Relaxed structures: R-3c Ga2O3(0001) on F-43m CdS(111)A

3 cells of Ga2O3(0001) on 4 of CdS(111)A, with [01-10] along [10-1]; the film is strained by −4.0% and −4.0% in the plane and +3.2% along its normal. The learned potential PET-MAD placed the film on the substrate, for up to three pairs of terminations. DFT then relaxed up to 6 Å on each side of the interface, with the rest of the substrate held and the rest of the film rigid, and the same atoms of each slab alone.

The interface (28 Cd, 48 Ga, 72 O and 28 S atoms), relaxed in r2SCAN+rVV10:
176
Lattice="8.2902 0 0 -4.1451 7.1795 0 0 0 56" pbc="T T F"
S 4.142 2.344 7.129
S -2.031 6.013 7.132
S 2.023 6.007 7.13
Cd 4.143 0.003 8.083
Cd 2.458 3.814 8.125
Cd 5.827 3.816 8.119
Cd 4.139 6.735 8.121
S -0.002 0.014 10.612
S 4.142 0 10.648
S -2.066 3.585 10.612
S 2.059 3.585 10.615
Cd 2.086 1.189 11.454
Cd 6.199 1.188 11.453
Cd -0.005 4.804 11.454
Cd 4.142 4.788 11.472
S 2.072 1.197 13.995
S 6.218 1.197 13.995
S 0 4.786 13.995
S 4.145 4.786 13.995
Cd 0 2.393 14.842
Cd 4.145 2.393 14.842
Cd -2.073 5.983 14.842
Cd 2.072 5.983 14.842
S 0 2.393 17.38
S 4.145 2.393 17.38
S -2.073 5.983 17.38
S 2.072 5.983 17.38
Cd 0 0 18.226
Cd 4.145 0 18.226
Cd -2.073 3.59 18.226
Cd 2.072 3.59 18.226
S 0 0 20.764
S 4.145 0 20.764
S -2.073 3.59 20.764
S 2.072 3.59 20.764
Cd 2.072 1.197 21.61
Cd 6.218 1.197 21.61
Cd 0 4.786 21.61
Cd 4.145 4.786 21.61
S 2.072 1.197 24.149
S 6.218 1.197 24.149
S 0 4.786 24.149
S 4.145 4.786 24.149
Cd 4.146 2.4 24.919
Cd -2.079 5.979 24.926
Cd 2.078 5.979 24.903
Cd 0.001 2.39 25.211
S 4.102 2.398 27.421
S -2.107 5.985 27.432
S 2.06 5.988 27.395
Cd -0.017 7.175 27.68
S -0.045 2.4 27.959
Cd 2.135 3.666 28.568
Cd 6.05 3.657 28.586
Cd 4.114 7.056 28.592
S 4.082 4.792 29.777
Ga 3.982 4.8 32.026
Ga 3.973 0.017 32.334
Ga -0.17 2.406 32.321
O -0.119 0.659 32.385
O 2.437 0.845 32.419
O 5.461 0.934 32.419
O -1.708 3.237 32.387
O 1.317 3.326 32.388
O -0.118 5.45 32.421
O 4.038 3.09 32.518
O 2.464 5.599 32.504
O -2.865 5.714 32.528
Ga 6.749 0.007 33.421
Ga 2.591 2.42 33.425
Ga -1.56 4.793 33.428
Ga 1.205 0.001 33.736
Ga 5.347 2.419 33.732
Ga 1.228 4.803 33.727
O 6.736 1.518 34.732
O 1.29 1.654 34.733
O -0.249 4.052 34.735
O 3.883 1.661 34.769
O 2.564 3.885 34.795
O 5.474 4.037 34.798
O -1.551 6.292 34.772
O 1.302 6.447 34.767
O 3.883 6.479 34.795
Ga 3.975 0.014 35.687
Ga -0.173 2.409 35.679
Ga 3.973 4.8 35.659
Ga 6.739 0.008 36.185
Ga 2.594 2.413 36.186
Ga -1.561 4.802 36.188
O 5.247 0.742 37.079
O 2.704 0.755 37.08
O -0.179 0.948 37.077
O -1.435 3.143 37.079
O 1.095 3.132 37.078
O 3.97 3.338 37.081
O -3.051 5.531 37.083
O 2.705 5.533 37.081
O -0.18 5.727 37.079
Ga 1.207 0.015 37.964
Ga 5.352 2.408 37.964
Ga 1.207 4.801 37.964
Ga 3.971 0.015 38.49
Ga -0.174 2.408 38.49
Ga 3.971 4.801 38.49
O 1.206 1.476 39.381
O 4.087 1.677 39.38
O 6.619 1.678 39.38
O 5.351 3.869 39.381
O -0.058 4.07 39.38
O 2.474 4.071 39.38
O 1.206 6.262 39.381
O -1.671 6.464 39.38
O 4.087 6.463 39.38
Ga 6.733 0.014 40.27
Ga 2.588 2.408 40.27
Ga -1.557 4.801 40.27
Ga 1.207 0.014 40.799
Ga 5.352 2.408 40.799
Ga 1.207 4.801 40.799
O -0.291 0.745 41.689
O 5.467 0.745 41.688
O 2.589 0.946 41.688
O 1.322 3.138 41.688
O 3.854 3.139 41.689
O -1.556 3.339 41.688
O -2.823 5.531 41.688
O -0.291 5.532 41.689
O 2.589 5.732 41.688
Ga 3.97 0.015 42.58
Ga -0.175 2.408 42.58
Ga 3.971 4.801 42.58
Ga 6.734 0.015 43.106
Ga 2.589 2.408 43.106
Ga -1.556 4.801 43.106
O 3.969 1.476 43.997
O 1.092 1.678 43.996
O 6.85 1.677 43.996
O -0.176 3.869 43.997
O 2.705 4.07 43.996
O 5.237 4.071 43.996
O 3.969 6.262 43.997
O -1.44 6.463 43.996
O 1.092 6.464 43.996
Ga 1.206 0.014 44.887
Ga 5.351 2.407 44.887
Ga 1.206 4.801 44.887
Ga 3.97 0.014 45.409
Ga -0.175 2.407 45.409
Ga 3.97 4.8 45.409
O -0.087 0.747 46.306
O 2.489 0.769 46.309
O 5.365 0.921 46.307
O 4.058 3.14 46.306
O -1.656 3.162 46.309
O 1.22 3.314 46.307
O -0.087 5.533 46.306
O 2.489 5.555 46.309
O -2.925 5.707 46.307
Ga 6.734 0.015 47.345
Ga 2.589 2.408 47.345
Ga -1.556 4.801 47.345
Ga 1.208 0.014 47.655
Ga 5.353 2.407 47.655
Ga 1.208 4.801 47.655
O 6.646 1.49 48.634
O 1.355 1.592 48.634
O 3.912 1.747 48.635
O 2.501 3.883 48.634
O 5.501 3.986 48.634
O -0.233 4.14 48.635
O -1.644 6.276 48.634
O 1.355 6.379 48.634
O 3.912 6.534 48.635
Ga 3.971 0.015 48.867
Ga -0.174 2.409 48.867
Ga 3.971 4.802 48.867

The strained slab of R-3c Ga2O3(0001) alone (48 Ga and 72 O atoms), relaxed in r2SCAN+rVV10:
120
Lattice="8.2902 0 0 -4.1451 7.1795 0 0 0 30.24" pbc="T T F"
Ga 3.957 0.015 6.821
Ga -0.189 2.408 6.821
Ga 3.957 4.801 6.821
O -0.131 0.673 7.024
O 2.425 0.833 7.024
O 5.431 0.932 7.024
O 4.014 3.067 7.024
O -1.72 3.226 7.024
O 1.285 3.325 7.024
O -0.131 5.46 7.024
O 2.425 5.62 7.024
O -2.86 5.718 7.024
Ga 6.72 0.015 8.008
Ga 2.575 2.408 8.008
Ga -1.57 4.801 8.008
Ga 1.193 0.015 8.315
Ga 5.339 2.408 8.315
Ga 1.193 4.801 8.315
O 6.709 1.505 9.349
O 1.29 1.654 9.349
O 3.871 1.673 9.349
O 2.564 3.898 9.349
O 5.436 4.047 9.349
O -0.274 4.066 9.349
O -1.581 6.291 9.349
O 1.29 6.44 9.349
O 3.871 6.46 9.349
Ga 3.957 0.015 10.258
Ga -0.188 2.409 10.258
Ga 3.957 4.802 10.258
Ga 6.72 0.015 10.768
Ga 2.575 2.409 10.768
Ga -1.57 4.802 10.768
O 5.227 0.744 11.661
O 2.692 0.751 11.661
O -0.193 0.945 11.661
O -1.454 3.144 11.661
O 1.081 3.137 11.661
O 3.952 3.338 11.661
O -3.064 5.53 11.661
O 2.692 5.537 11.661
O -0.193 5.732 11.661
Ga 1.193 0.016 12.547
Ga 5.338 2.409 12.547
Ga 1.193 4.802 12.547
Ga 3.957 0.016 13.073
Ga -0.188 2.409 13.073
Ga 3.957 4.803 13.073
O 1.192 1.477 13.964
O 4.073 1.678 13.964
O 6.605 1.679 13.964
O 5.337 3.87 13.964
O -0.072 4.071 13.964
O 2.46 4.072 13.964
O 1.192 6.263 13.964
O -1.685 6.465 13.964
O 4.073 6.464 13.964
Ga 6.719 0.015 14.854
Ga 2.574 2.409 14.854
Ga -1.571 4.802 14.854
Ga 1.193 0.015 15.382
Ga 5.338 2.409 15.382
Ga 1.193 4.802 15.382
O -0.305 0.746 16.272
O 5.453 0.746 16.271
O 2.575 0.947 16.271
O 1.308 3.139 16.271
O 3.84 3.14 16.272
O -1.57 3.34 16.271
O -2.837 5.532 16.271
O -0.305 5.533 16.272
O 2.575 5.733 16.271
Ga 3.957 0.016 17.163
Ga -0.188 2.409 17.163
Ga 3.957 4.802 17.163
Ga 6.72 0.016 17.689
Ga 2.575 2.409 17.689
Ga -1.57 4.803 17.689
O 3.956 1.477 18.58
O 1.078 1.679 18.58
O 6.836 1.678 18.58
O -0.189 3.87 18.58
O 2.691 4.071 18.58
O 5.223 4.072 18.58
O 3.956 6.263 18.58
O -1.454 6.464 18.58
O 1.078 6.465 18.58
Ga 1.192 0.015 19.471
Ga 5.337 2.408 19.471
Ga 1.192 4.801 19.471
Ga 3.956 0.015 19.993
Ga -0.189 2.408 19.993
Ga 3.956 4.801 19.993
O -0.101 0.748 20.89
O 2.475 0.77 20.892
O 5.351 0.922 20.89
O 4.044 3.141 20.89
O -1.67 3.163 20.892
O 1.206 3.315 20.89
O -0.101 5.534 20.89
O 2.475 5.556 20.892
O -2.939 5.708 20.89
Ga 6.72 0.015 21.929
Ga 2.575 2.409 21.929
Ga -1.57 4.802 21.929
Ga 1.194 0.015 22.239
Ga 5.34 2.408 22.239
Ga 1.195 4.801 22.239
O 6.633 1.491 23.218
O 1.342 1.593 23.217
O 3.898 1.748 23.218
O 2.487 3.884 23.218
O 5.487 3.986 23.217
O -0.247 4.141 23.218
O -1.658 6.277 23.218
O 1.342 6.38 23.217
O 3.899 6.535 23.218
Ga 3.957 0.016 23.45
Ga -0.188 2.409 23.45
Ga 3.957 4.803 23.45
